Relaxed structures: amorphous SiO2/HfO2 with an oxide layer of 75% Dy and 25% Ho

Each slab has the added oxide between SiO2 below and HfO2 above. Learned potentials melted, quenched and relaxed it. DFT then relaxed only its middle, for up to 12 steps.

A slab (Dy6Hf24Ho2O108Si24), relaxed in r2SCAN:
164
Lattice="10.5 0 0 0 10.5 0 0 0 29" pbc="T T F"
O 5.676 0.878 5.006
O 5.989 3.707 5.139
O 4.788 8.552 5.222
O 7.83 5.786 5.414
O 5.156 6.067 5.769
Si 5.198 10.013 5.826
Si 5.959 2.256 5.889
Si 6.423 5.077 5.915
O -0.001 6.681 5.861
O 2.629 6.923 5.901
Si 4.192 7.309 6.128
O 2.158 2.069 6.283
O 1.403 4.589 6.278
Si 8.938 6.659 6.269
O 8.448 8.192 6.262
O 8.978 0.225 6.497
O 7.445 2.252 6.512
O 3.774 10.405 6.495
Si 1.363 6.176 6.601
O 10.113 2.678 6.804
O 6.44 9.789 6.847
O 4.737 2.256 6.989
Si 1.163 3.161 6.965
Si 3.377 1.341 7.079
Si 8.837 1.728 7.109
Si 8.029 9.513 7.055
O 6.666 4.734 7.509
O 4.245 7.67 7.726
O 8.926 6.031 7.779
O 1.363 6.406 8.229
O 6.693 7.176 8.35
O 1.645 3.34 8.52
Si 7.486 5.762 8.463
O 2.813 1.052 8.576
O 8.643 1.626 8.717
O 8.263 9.516 8.665
Si 5.213 7.354 8.967
Si 1.906 2.06 9.511
O 4.806 5.882 9.479
Si 1.389 6.531 9.844
O 0.491 1.431 9.912
O 7.654 5.274 9.949
O 4.816 8.499 10.017
Si 9.372 1.467 10.173
O 2.178 7.925 10.322
O 2.362 5.33 10.45
O 10.427 6.463 10.5
Dy 8.609 8.472 10.455
Si 3.946 5.479 10.759
O 2.598 2.468 10.948
O 9.063 0.079 11
Si 3.601 8.22 11.055
O 8.829 2.605 11.198
O 4.633 4.078 11.214
Dy 9.025 4.917 11.467
O 6.875 9.097 11.562
O 4.059 6.79 11.766
Si 3.807 2.878 11.936
O 3.591 9.453 12.076
O 4.63 1.488 12.238
O 8.252 6.775 12.218
Dy 7.391 0.522 12.381
Si 4.167 0.098 13.071
Ho 6.749 7.688 13.194
O 3.562 3.678 13.38
O 8.169 9.468 13.725
O 8.674 4.206 13.799
O 5.557 10.191 13.803
O 5.152 6.066 14.041
O 3.009 0.406 14.127
Si 4.705 4.523 14.214
O 6.052 3.646 14.298
O 7.543 1.663 14.487
Si 7.621 3.271 14.623
O 1.909 6.886 14.781
O 9.926 8.066 14.96
Si 8.973 9.397 15.071
O 9.818 0.265 15.402
O 7.536 6.686 15.395
Ho 9.288 5.495 15.587
Si 0.889 7.823 15.648
O 4.101 4.624 15.776
Dy 6.133 0.41 15.912
Hf 2.93 0.059 16.084
O 0.877 4.173 16.106
O 1.449 9.22 16.073
O 7.991 3.766 16.162
Hf 2.279 5.571 16.249
Dy 5.658 6.454 16.252
O 4.55 9.182 16.305
O 7.872 9.333 16.286
O 4.293 1.531 16.415
Si 10.309 0.76 16.846
O 1.325 1.351 16.838
O 0.511 6.719 16.81
O 9.587 2.07 17.63
O 3.46 6.783 17.581
Dy 4.569 3.259 17.722
O 6.474 2.112 17.858
O 6.236 4.858 17.892
Hf 0.772 3.43 18.022
O 9.773 10.136 17.97
O 2.588 4.388 18.062
O 9.66 4.701 18.095
O 6.256 7.546 18.149
O 2.911 9.987 18.158
O 6.179 10.061 18.179
Hf 7.913 3.479 18.281
Hf 7.918 8.885 18.289
Hf 4.453 8.697 18.387
O 8.54 7.265 19.188
O 1.043 1.94 19.442
O 4.319 1.888 19.448
Hf 6.161 0.957 19.623
Hf 2.828 5.949 19.554
Hf 6.137 5.983 19.625
O 1.187 7.073 19.588
Hf 2.644 0.654 19.703
Hf 9.804 0.789 19.709
Hf 10.038 6.06 19.662
O 8.077 2.011 19.79
O 4.413 7.231 19.892
O 0.969 4.535 20.031
O 4.583 4.682 20.016
O 7.835 4.72 20.025
O 8.045 9.937 20.035
O 4.539 9.93 20.132
O 0.936 10.045 20.197
O 2.752 0.567 21.738
O 6.252 0.571 21.738
O 9.745 0.572 21.739
O 2.753 5.817 21.737
O 6.25 5.82 21.736
O 9.744 5.821 21.737
O 2.757 3.291 21.929
O 6.257 3.294 21.934
O 9.756 3.296 21.935
O 2.757 8.542 21.93
O 6.257 8.544 21.935
O 9.755 8.546 21.935
Hf 1.006 4.408 22.221
Hf 4.506 4.409 22.221
Hf 8.005 4.411 22.224
Hf 1.007 9.658 22.222
Hf 4.508 9.658 22.223
Hf 8.005 9.661 22.226
Hf 2.757 1.822 23.321
Hf 6.256 1.823 23.324
Hf 9.755 1.825 23.324
Hf 2.757 7.071 23.32
Hf 6.257 7.071 23.323
Hf 9.755 7.074 23.323
O 1.003 0.529 23.691
O 4.507 0.529 23.694
O 8.002 0.532 23.698
O 1.009 2.97 23.748
O 4.504 2.97 23.748
O 8.008 2.973 23.75
O 1.003 5.779 23.689
O 4.506 5.778 23.693
O 8.001 5.781 23.696
O 1.009 8.219 23.747
O 4.506 8.22 23.748
O 8.008 8.223 23.75

A slab (Dy6Hf24Ho2O108Si24), relaxed in r2SCAN:
164
Lattice="10.5 0 0 0 10.5 0 0 0 29" pbc="T T F"
O 8.543 4.627 5.144
O 1.223 1.496 5.175
O 0.797 4.043 5.168
O 10.306 6.548 5.165
O 5.775 4.204 5.404
O 3.434 2.932 5.459
O 0.224 9.252 5.503
Si 10.056 5 5.648
Si 1.808 2.898 5.784
Si 1.114 0.074 5.956
Si 7.151 4.893 5.968
O 6.842 6.506 6
O 2.092 7.518 5.996
Si 0.482 7.724 6.048
O 2.669 10.062 6.009
O 4.549 8.046 6.306
Si 4.738 3.371 6.362
Si 3.081 8.616 6.643
Si 5.918 7.465 6.937
O 5.706 2.26 7.132
O 0.391 0.531 7.324
O 10.038 4.964 7.279
O 1.788 3.089 7.421
O 7.397 4.171 7.414
O 6.677 8.809 7.418
O 8.363 1.619 7.509
O 4.088 4.281 7.558
O 0.072 7.45 7.623
Si 7.131 2.637 7.899
Si 9.507 0.617 8.132
O 5.611 6.534 8.229
O 2.691 8.867 8.209
O 8.942 9.605 8.236
Si 2.647 4.184 8.293
O 1.87 5.605 8.283
Si 0.286 5.98 8.304
Si 7.537 9.067 8.764
O 7.024 2.853 9.501
O 9.869 1.071 9.614
Si 3.399 9.099 9.636
O 6.895 10.333 9.597
Si 5.769 7.045 9.731
O 2.929 3.749 9.813
O 7.239 7.795 9.758
O 4.286 10.443 9.773
O 10.297 5.841 9.865
O 4.442 7.914 10.023
Si 5.663 0.035 10.65
O 10.29 3.377 10.641
O 5.722 5.768 10.676
O 2.167 9.16 10.663
Si 9.82 1.872 10.983
Si 6.937 2.545 11.078
Si 10.421 4.886 11.215
O 5.698 1.544 11.275
Si 2.69 3.713 11.401
O 8.318 1.921 11.597
O 1.542 4.902 11.759
O 2.432 2.223 11.868
O 5.754 9.564 11.914
Si 5.509 5 12.044
O 0.206 1.109 12.064
O 6.633 3.822 12.07
O 4.016 4.357 12.205
Si 2.062 9.039 12.258
O 9.53 5.178 12.502
O 0.673 8.364 12.672
O 3.218 8.058 12.873
O 2.514 10.475 12.995
Si 1.458 1.332 13.107
O 5.938 5.999 13.264
Dy 1.811 6.49 13.634
Dy 4.682 9.567 13.691
O 1.655 2.684 14.045
Ho 8.129 5 14.341
O 0.519 0.606 14.451
Dy 10.056 9.102 14.523
O 3.726 5.8 14.642
Si 5.231 6.367 14.763
O 8.233 2.377 14.946
O 9.129 6.834 14.855
Dy 3.248 3.674 15.101
O 5.22 7.948 15.123
O 1.242 5.043 15.277
O 1.113 7.771 15.271
O 5.583 0.148 15.363
Dy 0.046 2.522 15.578
O 6.196 5.484 15.691
O 5.214 2.933 15.91
Hf 6.764 1.67 16.005
O 9.243 4.492 16.151
Hf 0.005 6.314 16.186
O 8.732 9.487 16.165
O 2.217 2.812 16.7
Dy 5.28 9.263 17.146
Ho 5.568 4.333 17.628
O 7.039 0.344 17.738
O 7.28 2.852 17.695
O 0.231 7.835 17.755
O 3.432 0.024 17.859
O 10.432 2.697 17.865
O 3.441 5.042 17.919
O 7.389 5.468 18.032
O 3.637 7.941 18.047
O 0.178 5.281 18.072
Hf 8.698 9.37 18.089
O 0.134 10.42 18.073
Hf 1.753 3.9 18.246
Hf 8.861 4.067 18.25
O 6.843 8.253 18.288
Hf 1.867 9.206 18.358
O 5.138 2.576 19.125
Hf 6.99 1.507 19.428
Hf 3.463 6.487 19.408
Hf 3.684 1.214 19.472
Hf 0.01 1.369 19.468
Hf 0.113 6.727 19.548
Hf 7.262 6.734 19.511
O 1.94 2.456 19.561
O 8.969 7.898 19.609
O 8.772 2.617 19.738
O 5.358 5.798 19.798
O 1.822 7.826 19.817
O 8.732 0.121 19.851
O 5.373 0.129 19.983
O 1.841 5.282 19.976
O 8.93 5.352 19.988
O 1.857 10.481 19.972
O 0.086 1.261 21.611
O 3.593 1.258 21.606
O 7.098 1.258 21.606
O 0.096 6.513 21.62
O 3.602 6.512 21.612
O 7.097 6.511 21.615
O 0.094 3.987 21.809
O 3.597 3.984 21.797
O 7.096 3.983 21.806
O 0.092 9.233 21.812
O 3.593 9.232 21.805
O 7.096 9.23 21.808
Hf 1.847 5.103 22.096
Hf 5.347 5.101 22.094
Hf 8.844 5.102 22.102
Hf 1.843 10.35 22.095
Hf 5.345 10.346 22.089
Hf 8.842 10.35 22.096
Hf 0.093 2.514 23.196
Hf 3.595 2.515 23.188
Hf 7.093 2.51 23.192
Hf 0.094 7.766 23.206
Hf 3.595 7.763 23.199
Hf 7.094 7.763 23.202
O 1.842 1.222 23.563
O 5.345 1.218 23.558
O 8.84 1.22 23.569
O 1.848 3.663 23.618
O 5.342 3.66 23.619
O 8.842 3.662 23.626
O 1.853 6.471 23.57
O 5.346 6.468 23.572
O 8.844 6.47 23.577
O 1.844 8.914 23.626
O 5.344 8.912 23.622
O 8.842 8.914 23.63

A slab (Dy6Hf24Ho2O108Si24), relaxed in r2SCAN:
164
Lattice="10.5 0 0 0 10.5 0 0 0 29" pbc="T T F"
O 4.267 8.167 5.104
O 4.216 2.88 5.232
O 5.078 5.465 5.157
O 3.462 0.288 5.347
O 9.48 2.924 5.544
O 1.594 2.156 5.626
O 6.843 3.628 5.596
O 1.657 8.867 5.743
Si 5.203 6.975 5.783
Si 3.172 1.799 5.903
Si 5.261 3.991 5.857
O 6.788 7.422 5.885
Si 3.259 9.254 5.854
O 10.28 0.239 5.979
O 8.656 5.58 6.066
O 9.494 8.159 6.115
Si 0.085 1.847 6.175
Si 8.335 3.964 6.171
Si 8.275 7.118 6.547
Si 0.212 9.227 6.466
O 4.516 6.729 7.223
O 3.715 9.208 7.425
O 3.427 1.845 7.514
O 4.916 3.97 7.47
O 0.013 2.103 7.777
O 8.313 3.641 7.751
O 0.502 9.185 8.085
O 8.092 7.309 8.167
Si 3.869 7.798 8.222
Si 4.4 2.756 8.443
Si 9.313 2.744 8.645
O 2.362 7.375 8.65
O 5.733 1.923 8.838
O 8.331 1.543 9.188
Si 1.073 8.206 9.234
O 4.948 7.949 9.444
O 6.513 10.042 9.414
Si 6.848 1.098 9.668
O 3.667 3.495 9.671
Si 8.645 7.16 9.66
O 10.252 7.363 9.718
O 9.889 3.491 10.001
O 8.43 5.652 10.165
Si 6.118 8.719 10.264
O 7.579 8.013 10.539
O 1.659 8.989 10.465
O 1.079 0.971 10.989
Si 9.057 4.487 11.026
Si 3.917 3.84 11.249
O 6.746 1.288 11.273
O 5.381 4.47 11.502
Si 1.19 10.021 11.635
O 2.658 4.866 11.669
O 5.517 8.979 11.743
Ho 1.268 2.827 11.784
O 7.86 3.753 11.771
O 3.518 2.489 12.008
O 10.194 4.867 12.128
O 10.336 9.556 12.336
Si 6.53 4.209 12.635
O 2.468 9.827 12.674
Si 6.75 1.289 12.872
O 2.87 7.101 12.973
Si 2.763 5.512 13.241
Si 5.545 9.252 13.333
O 6.218 2.759 13.394
O 5.488 0.403 13.496
O 8.002 0.739 13.692
Si 10.19 5.449 13.712
Si 2.745 8.583 13.671
O 1.339 2.384 13.766
O 6.825 5.231 13.788
O 3.831 4.552 13.911
O 9.727 6.946 13.946
Dy 9.104 9.048 13.932
O 6.861 8.661 14.043
O 1.319 5.39 14.071
O 4.284 8.766 14.201
Dy 3.731 2.404 14.28
O 9.562 4.324 14.667
O 1.67 8.623 14.853
Dy 0.42 2.766 15.656
Dy 7.45 4.187 15.684
Dy 7.032 0.746 15.912
O 5.326 2.26 16.026
O 2.574 2.489 16.102
Ho 1.367 6.99 16.098
O 8.525 9.404 16.104
O 8.67 2.338 16.196
Dy 6.734 7.882 16.214
O 3.186 6.061 16.252
O 8.031 6.094 16.38
O 5.542 9.863 16.819
Hf 3.947 2.588 17.569
O 10.401 4.135 17.675
O 5.216 4.37 17.703
O 10.363 7.597 17.702
O 10.495 0.799 17.771
O 5.187 7.496 17.836
O 2.513 7.913 17.871
O 3.096 0.652 18.015
O 7.839 0.681 18.021
O 2.691 4.141 18.115
O 7.856 4.102 18.054
Hf 3.853 5.865 18.093
Hf 4.009 9.345 18.111
Hf 9.04 5.933 18.204
O 7.841 7.829 18.172
Hf 9.198 9.487 18.163
Hf 9.137 2.406 18.295
O 5.405 2.224 19.149
Hf 1.471 0.736 19.41
Hf 6.386 4.106 19.439
Hf 1.259 4.15 19.482
Hf 1.256 7.705 19.482
O 0.187 9.459 19.543
Hf 6.571 0.624 19.595
O 0.113 5.917 19.593
Hf 6.418 7.571 19.575
O 5.38 9.454 19.599
O 0.121 2.446 19.685
O 5.351 5.855 19.771
O 7.873 5.93 19.895
O 2.642 6.05 19.863
O 2.69 9.427 19.932
O 2.616 2.402 19.964
O 7.855 2.397 19.97
O 7.987 9.536 19.962
O 1.502 0.691 21.596
O 6.752 0.689 21.596
O 1.502 4.189 21.598
O 6.75 4.191 21.598
O 1.502 7.691 21.595
O 6.752 7.686 21.595
O 4.03 0.691 21.797
O 9.282 0.687 21.796
O 4.03 4.193 21.796
O 9.28 4.185 21.797
O 4.031 7.691 21.794
O 9.281 7.688 21.794
Hf 2.919 2.442 22.081
Hf 8.169 2.436 22.082
Hf 2.919 5.942 22.081
Hf 8.17 5.937 22.08
Hf 2.919 9.44 22.081
Hf 8.17 9.439 22.081
Hf 0.258 0.686 23.183
Hf 5.505 0.689 23.183
Hf 0.256 4.185 23.183
Hf 5.504 4.19 23.184
Hf 0.255 7.686 23.182
Hf 5.507 7.689 23.182
O 1.553 2.438 23.554
O 4.359 2.443 23.609
O 6.8 2.438 23.552
O 9.612 2.436 23.608
O 1.553 5.94 23.554
O 4.362 5.943 23.608
O 6.804 5.942 23.555
O 9.613 5.937 23.605
O 1.553 9.438 23.554
O 4.361 9.439 23.608
O 6.802 9.441 23.552
O 9.612 9.437 23.607

A slab (Dy6Hf24Ho2O108Si24), relaxed in r2SCAN:
164
Lattice="10.5 0 0 0 10.5 0 0 0 29" pbc="T T F"
O 6.141 0.869 5.184
O 4.824 8.987 5.305
O 6.362 3.542 5.41
O 5.346 5.989 5.362
O 8.602 1.873 5.471
O 3.577 0.885 5.804
Si 7.016 2.098 5.811
Si 4.957 0.007 5.912
O 0.947 1.643 5.945
O 10.083 3.88 5.934
O 1.465 5.712 6.038
O 9.335 6.486 5.995
Si 5.143 7.518 5.972
Si 9.977 2.309 6.28
Si 5.979 4.816 6.34
Si 10.425 5.354 6.49
O 6.708 7.78 6.452
Si 2.174 0.802 6.625
O 1.809 9.721 6.596
O 3.753 7.246 6.835
Si 7.979 6.825 6.87
O 7.331 5.355 7.059
Si 2.366 6.455 7.189
O 6.782 2.084 7.423
O 5.356 10.391 7.51
O 5.014 4.557 7.621
O 1.222 7.476 7.734
O 9.706 1.882 7.826
Si 1.21 9.049 7.944
O 10.347 5.186 8.105
O 2.41 1.189 8.221
O 8.545 7.534 8.19
O 10.334 9.829 8.219
Si 6.513 0.741 8.28
O 2.702 5.34 8.316
O 7.905 10.429 8.299
Si 9.359 0.531 8.66
Si 4.13 4.897 8.937
O 2.059 9.384 9.285
Si 2.506 0.401 9.621
Si 9.88 4.763 9.584
O 6.216 1.203 9.799
O 4.103 3.543 9.826
Si 8.722 7.383 9.836
O 4.592 6.092 9.933
O 9.292 3.365 9.964
O 8.574 5.767 10.05
O 3.941 0.171 10.274
O 9.312 0.674 10.259
O 1.558 1.319 10.553
O 10.193 7.661 10.599
O 0.494 5.181 10.708
O 7.595 8.215 10.675
O 2.332 6.966 10.85
Si 5.229 0.751 11.002
Si 3.748 6.329 11.312
Si 0.815 6.65 11.331
Si 4.671 3.623 11.358
O 6.03 4.371 11.582
Dy 8.086 3.977 11.663
Si 9.087 0.79 11.82
O 5.945 10.059 11.843
O 4.833 2.081 11.87
O 3.526 4.728 12.019
Si 7.151 8.974 12.072
Si 1.428 1.514 12.153
O 4.447 7.141 12.436
O 8.287 1.979 12.503
O 8.469 9.902 12.483
O 0.062 0.645 12.558
O 2.71 0.735 12.738
O 1.214 2.977 12.727
O 0.939 6.551 12.968
O 6.92 8.016 13.331
O 8.573 4.807 13.562
Dy 2.114 4.562 13.809
Hf 3.236 0.322 14.541
Dy 4.821 7.229 14.503
O 3.579 8.944 14.53
Ho 9.744 10.297 14.528
Dy 8.313 6.683 14.575
O 3.369 2.967 14.766
Dy 1.496 7.973 14.928
O 1.37 10.252 14.908
O 9.81 8.203 14.957
Dy 8.308 3.366 15.239
O 5.051 1.074 15.269
O 6.122 3.442 15.35
O 2.837 6.202 15.342
O 9.562 1.564 15.634
Si 4.744 2.672 15.566
O 6.456 6.465 15.631
O 8.986 5.236 16.212
O 4.351 2.534 17.229
O 1.078 7.667 17.198
O 8.124 10.286 17.237
O 4.499 7.689 17.3
O 8.007 2.496 17.395
O 1.097 5.138 17.373
O 4.522 5.155 17.394
O 4.18 10.389 17.403
Ho 6.227 0.96 17.482
O 1.055 2.38 17.521
O 8.073 7.415 17.543
O 0.964 10.395 17.508
Hf 2.819 6.246 17.597
Hf 9.898 6.315 17.63
Hf 6.147 6.463 17.601
Hf 9.744 1.09 17.685
Hf 2.613 0.999 17.991
O 6.488 4.849 18.823
Hf 1.023 3.766 18.923
Hf 4.572 3.761 18.911
Hf 4.442 8.972 18.925
Hf 8.005 8.957 18.883
Hf 8.004 3.581 19.038
O 9.64 4.823 18.974
Hf 0.956 8.93 18.95
O 6.227 10 19.028
O 2.8 4.828 19.149
O 9.7 10.062 19.198
O 2.737 7.527 19.29
O 6.186 2.339 19.364
O 9.737 2.292 19.403
O 2.844 2.352 19.437
O 6.161 7.547 19.381
O 9.888 7.522 19.37
O 2.669 10.083 19.399
O 0.999 3.448 21.064
O 8.001 3.448 21.061
O 4.492 3.451 21.062
O 0.998 8.698 21.059
O 4.493 8.7 21.059
O 8 8.698 21.057
O 8.002 6.172 21.249
O 1.002 0.921 21.254
O 4.5 0.925 21.253
O 8.002 0.923 21.255
O 1.003 6.17 21.255
O 4.5 6.174 21.254
Hf 2.75 2.042 21.547
Hf 6.252 2.04 21.545
Hf 9.753 2.04 21.547
Hf 2.751 7.291 21.546
Hf 6.253 7.29 21.541
Hf 9.753 7.289 21.542
Hf 1.002 4.705 22.648
Hf 4.501 4.707 22.646
Hf 8.003 4.706 22.642
Hf 1.001 9.953 22.644
Hf 4.5 9.957 22.643
Hf 8.002 9.952 22.642
O 2.75 3.415 23.019
O 6.25 3.416 23.013
O 9.752 3.413 23.017
O 2.748 8.664 23.015
O 6.251 8.664 23.008
O 9.75 8.661 23.012
O 2.752 0.606 23.073
O 6.251 0.604 23.072
O 9.752 0.603 23.074
O 2.753 5.857 23.075
O 6.254 5.856 23.069
O 9.75 5.855 23.071

A slab (Dy6Hf24Ho2O108Si24), relaxed in r2SCAN:
164
Lattice="10.5 0 0 0 10.5 0 0 0 29" pbc="T T F"
O 1.266 4.502 5.111
O 0.423 7.21 5.219
O 9.204 5.132 5.288
O 2.024 1.841 5.436
O 6.231 4.824 5.476
O 7.524 7.031 5.545
O 1.295 9.807 5.504
O 6.347 9.361 5.626
Si 0.225 5.643 5.675
O 9.134 9.117 5.659
O 3.734 3.728 5.82
Si 2.143 3.384 5.94
Si 7.704 5.474 5.882
Si 0.193 8.676 5.944
O 3.873 10.435 6.028
Si 7.675 8.526 6.106
Si 2.305 0.413 6.17
Si 4.957 4.532 6.504
Si 5.14 9.681 6.701
O 4.251 5.845 7.143
O 0.579 5.734 7.269
O 7.866 5.01 7.431
O 4.654 8.32 7.44
O 1.551 3.405 7.482
O 0.396 8.59 7.536
O 5.615 3.677 7.721
O 7.579 8.41 7.732
O 2.048 0.667 7.753
O 5.914 10.472 7.903
O 7.849 2.363 8.17
Si 4.088 7.032 8.23
Si 7.139 3.821 8.25
Si 1.022 4.642 8.394
O 2.556 7.418 8.58
Si 7.001 9.549 8.726
Si 1.189 8.236 8.884
O 8.329 10.416 9.083
Si 2.165 0.383 9.397
O 10.224 4.661 9.436
Si 8.198 1.472 9.544
O 4.983 6.551 9.48
O 1.998 5.2 9.587
O 6.895 4.591 9.735
O 1.1 9.644 9.663
O 0.305 7.289 9.939
O 6.155 8.985 9.914
O 1.621 1.669 10.187
O 9.585 1.944 10.198
O 3.453 10.196 10.184
Si 0.607 5.71 10.348
Si 5.977 5.721 10.516
O 6.958 1.416 10.607
Si 0.332 1.716 11.231
O 6.889 6.953 11.267
Si 6.354 8.49 11.415
Si 3.449 9.35 11.646
O 5.067 5.159 11.7
O 2.336 8.184 11.721
O 0.563 5.641 11.913
Dy 0.253 8.752 11.911
O 4.834 8.486 12.024
O 0.295 0.377 12.109
O 7.276 9.642 12.119
Si 7.135 0.852 12.158
O 0.536 2.977 12.254
O 8.447 1.542 12.696
O 3.203 10.42 12.81
O 5.815 1.223 13.031
Si 0.761 4.418 13.006
Ho 3.926 5.942 13.234
O 2.286 4.552 13.531
O 10.197 7.847 13.675
O 10.126 4.602 14.076
Dy 9.661 1.623 14.41
Si 3.096 10.386 14.459
Si 5.769 0.975 14.663
O 2.448 1.262 14.928
O 4.748 5.017 14.889
O 2.241 9.07 14.877
O 4.676 10.273 14.956
O 7.271 0.538 15.054
O 9.925 10.152 15.288
Dy 3.1 3.301 15.366
Hf 0.414 8.342 15.358
O 5.226 2.265 15.518
O 8.493 3.107 15.573
O 0.888 3.067 15.891
Ho 6.598 4.198 15.964
Hf 9.909 4.49 16.098
O 1.012 6.494 16.09
O 8.217 5.711 16.195
Dy 8.083 9.677 16.49
O 9.525 8.115 17.04
O 3.128 2.983 17.569
O 6.523 8.083 17.678
Dy 1.237 1.721 17.756
O 2.959 0.289 17.886
O 6.776 0.3 17.922
O 9.665 0.369 17.878
O 6.671 2.968 17.85
O 9.725 3.084 17.875
O 6.282 5.515 17.858
O 3.165 5.552 17.946
O 3.12 8.044 17.877
Dy 4.785 1.572 18
O 10.102 5.619 18.015
Hf 8.195 6.738 17.991
Hf 1.492 6.708 18.051
Hf 4.773 6.93 18.322
Hf 8.232 1.805 18.475
O 1.036 8.358 19.193
Hf 3.043 4.145 19.415
O 8.332 8.404 19.42
Hf 2.947 9.539 19.372
O 1.276 3.116 19.485
Hf 6.453 4.25 19.512
Hf 10.063 4.257 19.529
Hf 6.513 9.478 19.493
Hf 9.997 9.606 19.472
O 4.764 3.102 19.64
O 4.826 8.332 19.718
O 8.183 5.67 19.792
O 1.205 0.313 19.902
O 4.805 0.311 19.866
O 8.238 3.137 19.945
O 1.325 5.625 19.887
O 4.794 5.659 19.947
O 8.23 0.419 20.014
O 3.009 4.487 21.58
O 6.513 4.479 21.583
O 10.009 4.482 21.58
O 3.004 9.733 21.58
O 6.51 9.73 21.585
O 10.001 9.733 21.583
O 3.009 1.758 21.782
O 6.51 1.754 21.788
O 10.007 1.758 21.784
O 3.007 7.01 21.766
O 6.506 7.004 21.773
O 10.004 7.007 21.77
Hf 1.256 0.643 22.069
Hf 4.757 0.643 22.076
Hf 8.258 0.64 22.077
Hf 1.256 5.892 22.058
Hf 4.755 5.89 22.064
Hf 8.256 5.888 22.064
Hf 3.01 3.229 23.166
Hf 6.511 3.225 23.17
Hf 10.011 3.228 23.168
Hf 3.006 8.474 23.159
Hf 6.507 8.471 23.164
Hf 10.005 8.472 23.162
O 1.258 4.518 23.531
O 4.756 4.517 23.536
O 8.261 4.516 23.538
O 1.252 9.763 23.534
O 4.752 9.761 23.538
O 8.255 9.76 23.544
O 1.26 2.077 23.597
O 4.759 2.077 23.602
O 8.261 2.075 23.605
O 1.257 7.322 23.586
O 4.754 7.322 23.59
O 8.256 7.32 23.59

A slab (Dy6Hf24Ho2O108Si24), relaxed in r2SCAN:
164
Lattice="10.5 0 0 0 10.5 0 0 0 29" pbc="T T F"
O 4.432 2.27 5.059
O 1.666 3.479 5.176
O 6.175 0.134 5.345
O 9.395 3.806 5.404
O 7.003 2.709 5.477
O 8.606 9.774 5.728
Si 5.783 1.675 5.787
Si 3.135 2.977 5.793
O 7.207 5.324 6.019
O 6.801 7.912 6.001
Si 0.353 3.848 6.128
Si 7.929 3.869 6.13
O 0.163 8.031 6.051
Si 7.053 9.508 6.171
O 0.58 0.2 6.285
O 3.737 4.37 6.358
O 2.503 6.864 6.504
Si 10.016 9.482 6.468
O 0.433 5.36 6.744
O 2.725 1.775 6.798
Si 6.63 6.561 6.906
Si 0.928 6.899 6.957
Si 3.577 5.791 7.103
O 5.041 6.431 7.195
Si 1.262 1.297 7.288
O 0.365 2.667 7.274
O 5.627 1.62 7.421
O 8.175 3.65 7.717
O 6.676 9.743 7.744
O 9.646 9.429 8.036
O 7.392 6.573 8.351
Si 6.426 0.661 8.479
O 2.892 5.455 8.535
O 0.65 7.372 8.513
O 1.536 0.612 8.716
O 7.923 1.244 8.741
Si 7.953 2.809 9.068
Si 10.288 8.567 9.236
O 5.626 0.137 9.762
O 6.535 3.139 9.785
Si 8.05 6.687 9.84
Si 3.008 4.971 10.044
O 9.044 7.948 10.025
O 9.129 2.918 10.137
O 1.978 3.714 10.121
O 8.963 5.408 10.199
Si 1.58 0.252 10.279
O 4.567 4.628 10.27
O 4.132 2.052 10.385
O 0.566 9.462 10.384
O 3.056 10.195 10.618
Si 5.218 3.215 10.742
Si 4.444 0.515 10.779
O 7.014 6.916 11.079
Si 9.092 4.135 11.211
O 1.249 1.499 11.322
O 2.634 5.931 11.308
Si 1.388 3.135 11.506
O 0.02 3.875 11.931
O 4.965 0.285 12.265
O 5.41 3.218 12.301
O 7.997 4.133 12.346
O 7.24 9.411 12.283
Si 7.279 7.804 12.477
O 2.308 3.712 12.761
Si 2.579 5.407 12.879
Ho 6.011 5.116 13.032
O 8.644 7.363 13.223
Si 6.301 10.43 13.155
O 5.977 7.321 13.28
O 1.353 6.251 13.549
O 7.071 1.249 13.585
Dy 0.114 8.069 13.679
O 3.867 5.649 13.802
Dy 8.202 2.911 14.404
O 5.623 9.834 14.504
O 1.039 9.89 14.508
O 7.145 4.872 14.717
Dy 1.655 1.822 15.147
Dy 5.089 7.811 15.197
Dy 5.096 1.404 15.441
O 10.088 2.337 15.422
O 3.155 0.225 15.562
O 3.412 2.891 15.722
Ho 8.488 6.174 15.74
O 10.412 7.576 15.71
O 2.864 8.079 15.667
Si 2.103 9.527 15.682
O 10.272 4.843 15.791
Dy 1.591 5.943 15.832
O 6.828 2.501 15.976
O 6.989 7.758 16.033
O 1.522 9.545 17.234
Hf 10.19 3.362 17.264
O 1.457 1.866 17.427
O 1.736 4.405 17.425
O 8.318 4.47 17.39
O 4.728 6.853 17.467
O 4.995 1.628 17.628
O 5.098 9.359 17.581
O 8.645 9.544 17.634
O 5.089 4.192 17.669
O 8.701 1.989 17.839
Hf 3.36 3.118 17.838
O 1.582 7.022 17.781
O 8.675 7.016 17.794
Hf 6.827 3.054 17.917
Hf 10.302 8.303 17.939
Hf 3.337 8.258 18.045
Hf 6.957 8.397 17.952
Hf 1.515 0.637 19.13
O 10.288 4.518 19.106
Hf 5.055 5.637 19.132
Hf 5.079 0.356 19.18
Hf 8.678 0.512 19.164
Hf 1.531 5.585 19.237
Hf 8.544 5.594 19.219
O 3.23 9.836 19.293
O 10.472 9.786 19.296
O 3.291 4.554 19.398
O 6.861 9.873 19.383
O 3.255 1.865 19.548
O 6.828 4.548 19.458
O 6.737 7.086 19.531
O 6.763 1.824 19.597
O 10.349 7.069 19.647
O 10.405 1.774 19.698
O 3.358 7.091 19.664
O 1.571 0.674 21.288
O 5.072 0.678 21.288
O 8.578 0.674 21.288
O 1.57 5.924 21.289
O 5.069 5.926 21.287
O 8.578 5.925 21.288
O 1.57 3.202 21.484
O 5.067 3.205 21.481
O 8.568 3.202 21.486
O 1.567 8.452 21.487
O 5.066 8.454 21.484
O 8.564 8.451 21.486
Hf 3.318 2.09 21.771
Hf 6.817 2.092 21.772
Hf 10.319 2.089 21.771
Hf 3.316 7.341 21.773
Hf 6.815 7.341 21.774
Hf 10.316 7.339 21.774
Hf 1.57 4.675 22.873
Hf 5.067 4.676 22.871
Hf 8.571 4.676 22.872
Hf 1.568 9.926 22.873
Hf 5.067 9.927 22.873
Hf 8.568 9.925 22.873
O 3.317 0.721 23.244
O 6.819 0.721 23.242
O 10.319 0.719 23.246
O 3.317 5.972 23.246
O 6.819 5.97 23.243
O 10.32 5.97 23.248
O 3.32 3.53 23.297
O 6.816 3.531 23.297
O 10.319 3.53 23.295
O 3.318 8.781 23.299
O 6.813 8.78 23.301
O 10.315 8.779 23.298
